Relaxed crystal structures

Ti6O (P-31m), relaxed in r2SCAN:
{"group": "P-31m", "cell": {"a": 5.104, "c": 4.724}, "sites": [["Ti", "6k", 0.3305, 0, 0.2604], ["O", "1a", 0, 0, 0]]}
